Relaxed structures: amorphous SiO2/HfO2 with an oxide layer of 75% Th and 25% Ta

Each slab has the added oxide between SiO2 below and HfO2 above. Learned potentials melted, quenched and relaxed it. DFT then relaxed only its middle, for up to 12 steps.

A slab (Hf24O113Si24Ta2Th6), relaxed in r2SCAN:
169
Lattice="10.5 0 0 0 10.5 0 0 0 30" pbc="T T F"
O 8.393 4.509 5.267
O 8.244 7.063 5.257
O 7.973 9.884 5.341
O 0.347 5.81 5.478
O 7.394 2.097 5.609
O 5.726 4.216 5.742
O 3.001 4.612 5.771
Si 9.213 5.822 5.793
O 9.852 1.128 5.945
Si 7.237 3.66 6.046
Si 8.248 0.815 6.118
Si 8.273 8.459 6.098
O 0.649 3.451 6.189
Si 1.443 4.853 6.281
O 4.195 2.248 6.378
Si 4.308 3.884 6.465
O 9.821 8.393 6.535
Si 0.405 1.994 6.825
O 1.873 1.411 7.076
O 1.326 9.439 7.345
O 9.158 5.789 7.42
Si 3.43 1.327 7.466
O 7.431 8.527 7.514
O 3.8 10.243 7.57
O 7.784 0.582 7.671
O 7.485 3.846 7.658
O 1.698 5.361 7.812
Si 0.031 8.687 7.938
O 4.382 4.26 8.069
O 3.086 7.684 8.132
O 10.147 2.132 8.221
Si 2.68 9.255 8.193
Si 8.338 4.94 8.516
Si 7.905 9.722 8.552
Si 1.965 6.646 8.751
O 0.535 7.417 8.808
O 3.798 1.893 8.938
O 9.495 9.501 8.882
Si 4.197 3.365 9.402
O 9.353 4.171 9.534
O 7.434 5.81 9.533
Si 9.81 2.638 9.685
O 2.593 9.693 9.76
O 7.178 10.016 9.964
O 5.571 3.334 10.183
O 8.745 1.641 10.306
O 2.31 6.301 10.27
O 2.994 3.764 10.415
O 0.605 2.567 10.662
Si 7.789 0.578 11.076
Si 7.082 5.842 11.132
O 5.583 6.473 11.222
Si 3.091 9.805 11.309
Si 1.797 3.34 11.392
O 3.978 0.655 11.666
O 6.661 1.541 11.713
Si 6.125 3.055 11.684
O 4.06 8.565 11.672
O 7.077 4.348 11.844
Si 2.029 6.151 11.842
O 8.059 6.733 12.029
O 1.344 4.69 12.165
O 1.772 9.936 12.193
O 8.602 10.328 12.218
Si 4.688 7.229 12.344
O 1.001 7.208 12.441
O 2.237 2.362 12.623
O 3.423 6.232 12.642
O 4.804 3.003 12.687
Si 3.757 1.737 12.838
Th 0.063 0.311 13.255
O 5.467 7.462 13.74
O 10.071 2.433 13.893
Si 0.492 7.361 13.982
O 10.02 8.67 13.99
O 7.083 2.863 14.125
Th 7.818 7.389 14.13
O 3.802 1.353 14.38
O 10.048 6.099 14.397
Th 1.112 3.948 15.026
O 1.666 7.579 15.047
O 3.283 4.621 15.091
Ta 8.489 2.336 15.181
O 9.027 0.44 15.269
O 1.363 10.474 15.263
Th 5.212 3.482 15.511
O 7.577 5.74 15.467
O 9.395 3.806 15.956
O 3.829 9.341 16.012
Th 3.563 7.025 16.141
Ta 3.081 0.524 16.168
O 8.885 7.864 16.162
O 1.775 2.307 16.408
O 7.175 2.326 16.61
O 0.815 5.428 16.623
O 5.236 5.523 16.572
Th 10.273 9.502 16.631
Hf 9.221 5.821 16.675
O 4.542 1.736 16.771
O 2.417 0.285 17.96
O 10.167 0.756 17.967
O 2.543 6.851 18.118
O 7.622 10.404 18.164
Hf 6.251 1.594 18.278
O 5.525 3.615 18.338
O 10.128 6.931 18.282
O 7.401 7.253 18.331
O 4.95 7.497 18.298
O 0.018 3.697 18.365
Hf 6.09 5.643 18.357
O 5.087 10.41 18.445
Hf 1.298 2.08 18.482
O 8.11 4.971 18.539
O 2.539 3.946 18.594
Hf 1.152 5.485 18.75
Hf 6.41 8.918 18.951
O 7.83 2.059 19.524
Hf 9.041 0.31 19.673
Hf 4.046 3.532 19.823
Hf 9.131 3.566 19.775
Hf 8.794 6.967 19.824
Hf 3.691 0.107 19.894
Hf 3.577 7.332 19.937
O 2.676 1.865 19.997
O 10.467 9.432 20
O 4.947 5.487 20.068
O 2.625 9.006 20.14
O 5.205 1.843 20.173
O 10.489 1.894 20.205
O 8.014 8.917 20.226
O 10.132 5.31 20.329
O 2.078 6.029 20.551
O 5.217 8.924 20.562
O 7.445 6.255 21.268
O 9.737 7.333 21.632
O 9.189 3.278 21.782
O 4.055 3.694 21.861
Hf 10.48 9.224 21.935
O 4.072 0.315 22.021
O 6.686 0.313 21.97
O 9.393 0.417 21.998
O 6.583 3.76 21.98
O 4.122 7.164 21.985
O 1.301 3.787 22.204
Hf 0.631 5.783 22.186
Hf 5.562 2.041 22.357
Hf 5.668 5.574 22.387
O 1.373 0.128 22.528
Hf 0.23 1.985 22.463
O 1.394 7.732 22.734
Hf 5.469 9.254 22.699
Hf 8.244 6.996 23.058
O 6.268 7.522 23.188
Hf 8.155 3.687 23.382
O 9.547 5.42 23.394
Hf 8.023 0.374 23.535
Hf 2.849 3.79 23.506
O 8.983 8.895 23.497
Hf 3.089 7.136 23.643
Hf 2.948 0.51 23.667
O 4.196 2.111 23.897
O 6.916 2.126 23.865
O 4.274 5.402 23.906
O 7.117 5.362 23.884
O 1.819 5.545 23.948
O 9.392 2.044 24.016
O 1.718 2.12 24.069
O 3.65 9.091 24.092
O 6.406 9.931 24.274

A slab (Hf24O113Si24Ta2Th6), relaxed in r2SCAN:
169
Lattice="10.5 0 0 0 10.5 0 0 0 30" pbc="T T F"
O 4.413 2.258 5.341
O 3.94 5.146 5.391
O 2.058 3.404 5.53
O 4.41 7.723 5.645
O 5.436 10.142 5.732
O 2.868 0.084 5.801
O 1.858 6.798 5.8
O 9.622 7.086 5.849
Si 3.628 3.621 5.875
O 0.536 1.276 6.038
O 7.02 7.79 6.006
Si 4.308 0.776 6.089
Si 3.434 6.524 6.127
O 0.703 9.109 6.219
Si 5.616 8.594 6.296
O 10.113 3.799 6.37
Si 0.883 2.815 6.459
O 7.891 5.193 6.479
Si 0.564 7.515 6.477
Si 1.424 10.497 6.538
Si 8.194 6.815 6.6
Si 8.693 3.921 7.144
O 8.135 2.381 7.191
O 3.928 3.719 7.463
O 4.317 1.161 7.681
O 3.536 6.479 7.737
O 5.439 8.671 7.913
O 1.507 2.741 7.975
O 0.491 7.145 8.073
O 1.609 0.13 8.16
O 6.822 0.281 8.209
O 8.406 7.182 8.181
Si 4.563 2.6 8.418
Si 7.302 1.797 8.475
O 6.127 2.892 8.516
O 8.848 4.271 8.704
Si 1.221 1.483 8.962
Si 9.74 7.282 9.119
Si 6.03 9.64 9.063
Si 4.01 6.561 9.249
O 10.161 1.473 9.349
O 5.494 5.89 9.448
O 4.02 2.696 9.92
O 4.817 10.284 9.935
O 7.852 1.865 10.008
O 2.956 5.588 10.009
O 6.985 8.79 10.04
O 9.738 5.999 10.148
O 3.974 7.905 10.13
Si 8.901 4.652 10.224
O 9.895 8.407 10.313
O 1.902 1.438 10.419
Si 9.326 1.926 10.658
O 7.421 4.643 10.853
Si 6.073 5.502 10.913
Si 4.179 9.251 11.049
O 9.71 3.51 11.072
Si 3.058 2.269 11.152
Si 3.261 5.041 11.469
O 2.347 3.706 11.639
Si 6.786 8.366 11.609
O 4.86 4.693 11.696
O 6.44 6.795 11.764
O 2.882 9.62 11.853
O 9.455 1.113 11.989
Si 9.744 8.274 12
O 5.447 9.114 12.1
O 8.176 8.62 12.341
O 3.758 1.707 12.457
O 2.737 5.999 12.642
O 10.148 6.819 12.59
O 0.025 9.453 12.816
Si 10 0.431 13.382
Th 0.527 4.916 13.362
O 0.886 1.153 13.867
Th 2.776 10.254 14.022
Th 4.77 3.114 14.233
O 3.97 8.258 14.225
O 8.864 0.531 14.486
O 2.25 3.629 14.461
O 4.836 5.394 14.499
Ta 3.437 6.561 14.497
O 6.794 2.932 14.703
O 1.481 6.289 14.766
O 4.569 0.976 14.912
O 10.121 3.557 14.938
O 1.326 9 15.559
Ta 1.151 2.711 15.789
O 2.376 1.216 16.064
Th 8.151 1.96 16.155
O 3.318 6.722 16.456
O 10.439 1.385 16.68
Hf 1.196 7.145 16.678
O 10.129 6.093 16.821
O 4.177 3.161 16.894
O 6.391 0.839 16.989
Hf 4.406 1.099 16.959
O 3.444 9.748 17.028
Hf 1.258 10.315 17.188
O 1.537 3.753 17.283
O 7.994 3.864 17.608
Hf 4.34 8.071 17.688
O 6.097 8.76 17.689
O 1.001 8.521 18.121
Hf 3.404 4.402 18.399
Th 10.054 4.829 18.638
O 1.804 5.997 18.568
O 4.942 6.087 18.668
O 8.315 0.776 18.793
O 1.714 0.589 18.906
O 8.233 6.285 18.919
O 4.849 0.77 18.981
Hf 6.836 4.77 19.034
Hf 6.626 10.259 18.962
O 5.18 3.63 19.391
O 3.753 8.389 19.547
O 10.363 2.863 19.697
O 2.811 3.184 19.837
O 7.908 3.696 20.243
Th 1.407 7.67 20.29
O 6.708 8.598 20.296
O 9.902 8.61 20.309
Hf 1.419 1.736 20.422
Hf 8.647 1.875 20.444
Hf 4.75 2.013 20.532
Hf 4.986 7.129 20.573
Hf 8.418 7.425 20.555
O 10.205 6.051 20.828
O 6.632 1.004 20.873
O 6.626 5.971 20.973
O 3.275 6.191 21.045
O 10.234 0.772 21.104
O 3.209 0.871 21.109
O 1.452 2.001 22.654
O 4.954 1.999 22.651
O 8.454 1.999 22.652
O 4.952 7.25 22.656
O 8.458 7.249 22.659
O 1.453 7.252 22.661
O 4.956 9.973 22.849
O 1.455 4.726 22.854
O 4.954 4.725 22.852
O 8.457 4.724 22.852
O 1.456 9.974 22.851
O 8.459 9.972 22.851
Hf 3.206 0.589 23.136
Hf 6.708 0.587 23.136
Hf 10.207 0.589 23.138
Hf 3.205 5.84 23.144
Hf 6.706 5.838 23.142
Hf 10.206 5.84 23.145
Hf 4.955 3.25 24.237
Hf 8.456 3.25 24.238
Hf 1.454 3.252 24.24
Hf 1.455 8.505 24.244
Hf 4.956 8.503 24.24
Hf 8.457 8.502 24.242
O 3.207 1.957 24.607
O 6.705 1.958 24.605
O 10.203 1.956 24.61
O 3.211 7.209 24.616
O 6.703 7.21 24.611
O 10.203 7.207 24.62
O 3.204 4.398 24.667
O 6.705 4.398 24.665
O 10.205 4.397 24.668
O 10.208 9.649 24.667
O 3.205 9.651 24.664
O 6.707 9.65 24.663

A slab (Hf24O113Si24Ta2Th6), relaxed in r2SCAN:
169
Lattice="10.5 0 0 0 10.5 0 0 0 30" pbc="T T F"
O 0.461 9.756 5.247
O 0.655 1.933 5.352
O 9.621 7.134 5.442
O 3.019 0.403 5.68
O 9.746 4.379 5.746
Si 1.363 0.512 5.856
Si 9.87 8.713 5.941
O 8.379 9.39 5.93
Si 10.28 2.947 6.337
Si 9.252 5.818 6.39
O 5.738 10.232 6.359
Si 4.124 10.233 6.737
O 7.651 5.815 6.795
O 3.642 8.702 6.798
O 8.962 2.128 6.875
O 4.944 6.432 6.873
Si 7.14 9.61 6.987
O 2.16 6.698 7.336
O 0.056 8.493 7.393
O 1.25 0.537 7.473
Si 3.674 7.267 7.508
Si 6.43 6.566 7.588
O 0.745 3.134 7.653
O 10.139 5.967 7.746
O 6.796 8.162 7.651
Si 0.728 7.141 7.989
O 7.773 0.113 8.101
O 4.055 0.388 8.231
Si 8.644 1.46 8.327
Si 0.999 1.764 8.509
O 6.143 5.999 9.11
O 3.961 7.389 9.104
O 10.038 1.387 9.173
O 7.504 2.266 9.214
O 2.325 2.011 9.407
Si 3.561 0.955 9.646
O 1.117 7.166 9.56
Si 4.801 6.376 10.065
O 4.952 1.612 10.305
O 2.797 10.27 10.422
Si 6.591 1.777 10.469
O 3.398 5.599 10.537
Si 2.047 6.586 10.784
O 7.157 0.39 11.148
O 5.537 6.828 11.432
O 2.625 7.891 11.543
O 6.848 2.917 11.637
O 1.012 5.715 11.669
O 9.124 4.459 11.794
Si 2.85 9.465 11.84
O 9.144 1.729 12.129
Si 8.345 3.152 12.35
Si 8.257 0.363 12.397
O 4.27 9.972 12.404
O 9.046 9.447 12.531
Si 10.211 5.423 12.598
O 1.632 9.885 12.857
O 3.219 2.563 12.963
O 9.503 6.849 12.984
Si 5.705 7.125 13.003
O 7.077 7.91 13.262
Th 4.86 1.28 13.485
Si 8.686 8.153 13.485
O 4.335 7.729 13.687
O 7.445 0.578 13.768
O 8.016 3.318 13.901
O 0.201 4.574 13.863
O 5.695 5.86 14.114
Th 2.05 3.498 14.515
Si 1.699 10.108 14.464
O 3.006 5.466 14.559
O 3.041 0.444 14.814
Si 4.212 6.446 14.751
O 0.473 0.511 15.059
O 8.841 8.419 15.093
O 5.446 10.472 15.146
O 1.822 8.72 15.325
Si 8.241 3.356 15.5
O 4.172 2.914 15.611
O 8.303 4.861 15.947
Th 7.491 0.085 16.052
O 9.34 2.296 16.072
O 6.89 2.569 16.068
O 4.497 7.086 16.188
Th 7.059 6.64 16.514
Th 4.044 9.37 16.474
O 1.482 2.77 16.63
O 6.389 8.804 16.779
Ta 0.407 1.316 16.879
Ta 5.244 2.955 17.073
Th 0.287 8.017 17.062
O 5.774 4.835 17.221
O 1.833 0.016 17.381
O 1.755 6.495 17.377
O 9.385 10.405 17.363
O 5.4 0.993 17.522
O 9.07 6.726 17.546
O 4.375 3.499 18.743
O 3.82 9.211 18.849
O 0.294 1.52 18.954
O 0.201 4.323 19.021
O 7.002 6.725 19.019
O 7.41 1.45 19.206
O 7.416 4.21 19.185
Hf 1.858 5.604 19.2
O 0.318 9.403 19.201
O 7.348 9.468 19.174
O 3.831 6.325 19.256
O 0.251 6.843 19.328
Hf 5.572 5.241 19.421
Hf 9.039 5.458 19.39
Hf 2.107 0.066 19.478
Hf 9.037 0.085 19.509
Hf 5.662 0.196 19.493
O 3.787 1.148 19.488
O 2.214 3.902 20.472
Hf 0.353 2.868 20.591
Hf 3.849 7.889 20.622
Hf 3.846 2.726 20.688
Hf 7.411 2.828 20.706
Hf 7.244 8.015 20.654
Hf 0.335 8.13 20.809
O 9.149 3.947 20.949
O 2.178 9.143 20.907
O 5.486 9.136 20.855
O 5.55 3.908 20.954
O 9.036 9.158 20.985
O 1.902 1.407 21.115
O 5.677 1.388 21.141
O 9.169 1.411 21.1
O 2.034 6.633 21.089
O 5.582 6.613 21.135
O 8.912 6.623 21.069
O 0.314 2.53 22.803
O 3.811 2.531 22.801
O 7.313 2.532 22.801
O 0.316 7.783 22.797
O 3.814 7.782 22.799
O 7.316 7.783 22.798
O 0.313 0.003 22.997
O 3.813 0.004 22.994
O 7.315 0.006 22.995
O 0.31 5.255 22.997
O 3.814 5.255 22.996
O 7.311 5.255 22.996
Hf 2.063 1.119 23.285
Hf 5.564 1.119 23.283
Hf 9.065 1.12 23.286
Hf 2.062 6.368 23.281
Hf 5.563 6.37 23.282
Hf 9.061 6.368 23.283
Hf 0.312 3.782 24.387
Hf 3.812 3.782 24.386
Hf 7.31 3.782 24.385
Hf 0.313 9.03 24.384
Hf 3.813 9.033 24.383
Hf 7.314 9.033 24.383
O 2.063 2.487 24.758
O 5.562 2.486 24.756
O 9.064 2.488 24.758
O 2.062 4.928 24.808
O 5.562 4.928 24.81
O 9.059 4.928 24.811
O 2.062 7.737 24.752
O 5.565 7.738 24.753
O 9.063 7.737 24.754
O 2.064 10.178 24.811
O 5.562 10.178 24.807
O 9.062 10.179 24.812

A slab (Hf24O113Si24Ta2Th6), relaxed in r2SCAN:
169
Lattice="10.5 0 0 0 10.5 0 0 0 30" pbc="T T F"
O 3.448 8.718 5.347
O 0.634 7.739 5.502
O 6.03 9.548 5.477
O 8.596 8.468 5.835
O 4.009 0.845 5.943
O 7.993 0.663 6.108
Si 2.166 7.961 6.073
Si 4.506 9.771 6.058
O 9.42 3.087 6.227
Si 7.485 9.611 6.25
O 9.349 5.873 6.318
O 2.666 6.396 6.299
O 3.148 3.468 6.411
Si 9.773 7.464 6.391
O 10.472 0.589 6.493
Si 9.185 1.55 6.786
Si 3.411 1.947 7.006
Si 9.834 4.478 7.032
Si 2.521 4.906 7.007
O 0.948 4.583 7.181
O 1.863 9.152 7.187
Si 1.078 0.036 7.548
O 2.069 1.305 7.664
O 4.611 9.432 7.656
O 7.209 9.273 7.812
O 10.144 7.732 7.968
O 4.399 2.02 8.303
O 8.902 1.745 8.387
O 3.348 5.159 8.364
O 9.188 4.302 8.521
Si 5.838 8.989 8.61
O 0.243 10.16 8.888
O 5.655 7.423 8.999
Si 0.078 8.6 9.3
Si 9.135 2.956 9.381
O 3.107 0.325 9.899
Si 3.904 1.778 9.886
O 2.988 3.144 10.023
Si 3.33 4.729 9.961
O 5.851 9.821 10.013
O 0.079 2.779 10.1
O 1.495 8.572 10.148
O 9.396 8.341 10.346
O 7.921 2.858 10.424
O 4.774 5.315 10.408
Si 5.766 6.574 10.402
O 7.201 5.947 10.83
Si 2.107 9.956 10.836
O 4.753 1.828 11.249
O 2.335 5.264 11.173
O 1.086 0.625 11.374
Si 0.477 2.083 11.486
O 5.482 7.723 11.532
Si 6.048 9.252 11.521
Si 8.976 8.498 11.897
O 7.596 9.33 11.921
Si 8.194 2.876 12.009
O 2.807 9.349 12.139
O 9.557 1.988 12.343
O 8.771 4.375 12.328
Si 7.847 5.75 12.327
O 1.343 3.11 12.431
Si 2.315 4.514 12.644
O 8.816 7.035 12.553
O 10.08 9.314 12.734
O 5.251 10.036 12.714
O 6.965 2.382 12.852
O 3.762 3.97 13.112
Si 3.838 9.424 13.362
Th 4.941 2.111 13.521
O 6.809 5.521 13.523
O 1.571 5.257 13.875
O 4.052 7.979 13.99
Si 10.07 9.847 14.27
O 3.433 0.118 14.394
O 0.239 0.791 14.529
Th 10.45 3.178 14.526
O 9.48 5.396 14.832
O 8.591 9.604 14.838
O 8.394 2.824 15.118
O 0.644 8.927 15.112
O 2.138 2.473 15.318
Hf 7.614 5.102 15.41
O 6.071 1.07 15.559
O 6.003 3.783 15.61
Th 4.5 6.595 15.632
Th 0.619 6.669 15.836
O 6.849 6.874 15.87
Th 1.993 0.007 16.251
O 2.588 7.479 16.434
Ta 7.081 2.315 16.495
O 0.534 4.296 16.534
Th 7.389 9.049 16.549
O 3.344 4.824 16.754
O 5.068 8.47 16.757
Ta 2.306 3.357 16.964
O 9.314 7.551 17.05
O 8.297 0.998 17.232
O 8.203 4.205 17.22
O 0.583 1.233 17.292
O 3.453 1.93 17.581
O 6.192 2.284 18.403
Hf 9.825 4.409 18.421
O 3.266 9.887 18.477
O 1.214 3.303 18.604
O 0.663 6.197 18.559
O 5.763 6.576 18.558
O 8.531 9.449 18.636
O 0.546 9.481 18.639
O 5.904 9.839 18.698
Hf 9.712 0.745 18.756
Hf 4.623 8.168 18.763
Hf 4.593 0.965 18.941
Hf 9.701 7.734 19.078
O 9.055 2.789 19.305
O 8.69 5.819 19.344
O 2.979 7.766 19.908
Hf 6.889 6.249 20.149
Hf 1.863 9.715 20.104
Hf 7.21 2.555 20.194
O 3.101 4.513 20.229
Hf 1.855 6.072 20.239
O 3.131 1.145 20.302
Hf 7.205 9.645 20.284
O 8.318 0.78 20.406
Hf 2.009 2.872 20.364
O 0.587 0.913 20.511
O 8.21 7.902 20.513
O 6.32 4.372 20.62
O 5.782 1.028 20.686
O 0.497 4.465 20.726
O 0.549 7.936 20.7
O 5.656 8.049 20.654
O 1.684 2.71 22.339
O 6.933 2.7 22.34
O 1.686 6.199 22.334
O 6.935 6.203 22.337
O 1.686 9.702 22.338
O 6.936 9.697 22.339
O 4.408 2.7 22.533
O 9.656 2.705 22.53
O 4.41 6.2 22.53
O 9.659 6.202 22.527
O 4.41 9.699 22.53
O 9.661 9.705 22.533
Hf 5.525 0.949 22.824
Hf 0.274 0.956 22.823
Hf 0.277 4.454 22.82
Hf 5.525 4.451 22.823
Hf 5.528 7.949 22.823
Hf 0.277 7.951 22.818
Hf 2.94 2.701 23.921
Hf 8.19 2.702 23.923
Hf 2.941 6.199 23.919
Hf 8.193 6.2 23.92
Hf 2.941 9.698 23.921
Hf 8.191 9.7 23.922
O 4.087 0.948 24.346
O 1.647 0.957 24.292
O 6.897 0.951 24.293
O 9.338 0.953 24.348
O 1.649 4.457 24.296
O 4.09 4.45 24.347
O 6.9 4.454 24.293
O 9.341 4.452 24.346
O 4.09 7.949 24.347
O 1.649 7.951 24.29
O 6.9 7.952 24.297
O 9.341 7.95 24.343

A slab (Hf24O113Si24Ta2Th6), relaxed in r2SCAN:
169
Lattice="10.5 0 0 0 10.5 0 0 0 30" pbc="T T F"
O 6.463 9.793 5.439
O 0.962 0.732 5.492
O 8.982 10.395 5.5
O 3.79 0.089 5.72
O 9.45 2.54 5.74
O 8.366 7.775 5.677
O 7.145 3.904 5.82
O 9.337 5.275 6.05
Si 7.912 9.303 6.018
Si 9.97 1.032 6.1
O 4.889 5.607 6.123
O 4.597 8.189 6.167
Si 5.062 9.721 6.277
Si 2.286 0.317 6.356
O 4.737 3.018 6.363
Si 8.681 3.822 6.387
Si 5.747 4.28 6.554
Si 9.066 6.73 6.731
Si 4.341 6.861 7.028
O 0.046 7.358 7.062
O 1.889 9.407 7.068
O 2.49 1.681 7.23
O 2.732 6.909 7.373
Si 3.699 2.698 7.552
Si 1.471 7.931 7.625
O 9.979 0.842 7.716
O 7.829 9.237 7.651
O 5.452 10.163 7.816
O 8.748 3.639 8.007
O 8.011 6.479 7.991
O 3.157 4.156 8.093
O 6.177 4.528 8.105
O 5.326 6.929 8.337
O 0.675 4.201 8.731
Si 6.609 5.971 8.712
Si 6.807 9.943 8.706
O 4.516 2.015 8.771
O 7.67 0.817 9.004
Si 9.281 0.877 9.166
O 1.192 8.16 9.222
Si 9.719 3.715 9.282
Si 2.136 3.923 9.364
O 2.175 2.362 9.804
Si 3.46 1.369 9.895
O 9.704 2.239 9.938
O 9.267 7.501 9.931
O 9.883 10.087 9.941
O 3.023 10.344 9.98
Si 10.426 8.595 10.13
O 6.534 9.357 10.166
O 7.022 6.082 10.282
O 9.266 4.808 10.368
O 2.574 4.703 10.719
Si 8.598 6.237 10.696
O 6.476 1.287 11.475
O 3.979 1.541 11.475
O 4.94 3.818 11.649
Si 6.479 10.112 11.642
O 0.404 8.488 11.709
Si 5.339 2.275 12.075
Si 3.444 4.369 12.073
O 8.961 6.572 12.246
Th 2.919 9.866 12.241
O 5.078 9.651 12.286
O 7.736 9.698 12.541
O 3.553 5.799 12.825
Si 10.249 7.418 12.794
O 1.449 0.931 12.994
O 2.741 3.332 13.145
O 0.962 6.38 13.072
O 5.53 2.377 13.665
Si 2.437 6.607 13.719
O 2.899 8.152 13.782
Si 2.303 1.934 13.918
O 9.784 8.132 14.149
O 3.525 0.853 14.334
O 8.818 1.742 14.273
Th 8.282 10.007 14.661
O 2.494 6.029 15.205
O 7.014 7.503 15.196
O 6.075 10.27 15.151
O 10.267 4.316 15.252
Ta 5.419 1.467 15.369
O 1.755 2.298 15.408
Ta 8.799 3.073 15.589
O 7.819 4.756 15.903
Th 8.952 6.607 15.904
Th 4.973 7.216 15.906
O 6.921 2.242 16.068
Th 1.725 4.369 16.535
O 8.818 8.977 16.582
Th 2.278 10.477 16.615
O 4.212 1.665 16.838
O 4.027 9.026 16.844
O 9.643 2.132 16.914
O 4.357 5.366 16.85
O 0.885 8.919 16.947
O 0.257 5.923 17.322
O 5.801 7.291 18.221
Hf 9.87 9.168 18.304
O 0.653 0.453 18.448
O 0.597 3.648 18.617
O 3.151 3.727 18.578
O 8.818 7.135 18.569
O 3.187 0.15 18.73
O 5.74 0.166 18.682
O 8.607 0.253 18.711
O 5.699 3.635 18.715
O 8.543 3.747 18.784
O 3.292 7.154 18.755
Hf 4.64 1.917 18.948
Hf 4.606 5.411 18.857
Hf 4.594 8.934 18.917
Hf 9.786 1.979 18.98
Hf 9.82 5.318 19.032
O 0.829 8.787 19.881
Hf 7.351 7.259 20.115
Hf 7.208 0.14 20.183
Hf 1.831 0.173 20.213
Hf 1.973 3.667 20.213
Hf 7.117 3.692 20.211
O 6.141 5.577 20.233
O 0.86 5.573 20.272
Hf 2.06 7.226 20.273
O 6.064 8.831 20.35
O 6.07 1.903 20.447
O 0.779 1.934 20.479
O 3.324 1.964 20.587
O 3.374 5.357 20.648
O 8.583 8.938 20.611
O 8.562 1.96 20.658
O 8.607 5.517 20.69
O 3.316 8.972 20.664
O 2.191 0.2 22.318
O 7.444 0.206 22.304
O 2.191 3.689 22.325
O 7.444 3.702 22.304
O 2.194 7.188 22.317
O 7.446 7.2 22.301
O 4.714 0.202 22.502
O 9.969 0.202 22.514
O 4.716 3.7 22.507
O 9.969 3.7 22.517
O 4.718 7.198 22.498
O 9.972 7.202 22.509
Hf 3.596 1.95 22.804
Hf 8.853 1.952 22.796
Hf 3.599 5.448 22.803
Hf 8.854 5.452 22.792
Hf 3.601 8.948 22.795
Hf 8.856 8.952 22.793
Hf 0.936 0.198 23.905
Hf 6.185 0.202 23.887
Hf 0.934 3.697 23.909
Hf 6.188 3.702 23.889
Hf 0.936 7.197 23.902
Hf 6.187 7.201 23.884
O 2.227 1.942 24.282
O 10.284 1.949 24.333
O 5.036 1.952 24.323
O 7.475 1.956 24.261
O 2.226 5.446 24.277
O 5.036 5.455 24.323
O 7.476 5.456 24.256
O 10.284 5.452 24.329
O 2.228 8.943 24.266
O 10.285 8.949 24.33
O 5.036 8.952 24.317
O 7.475 8.952 24.254
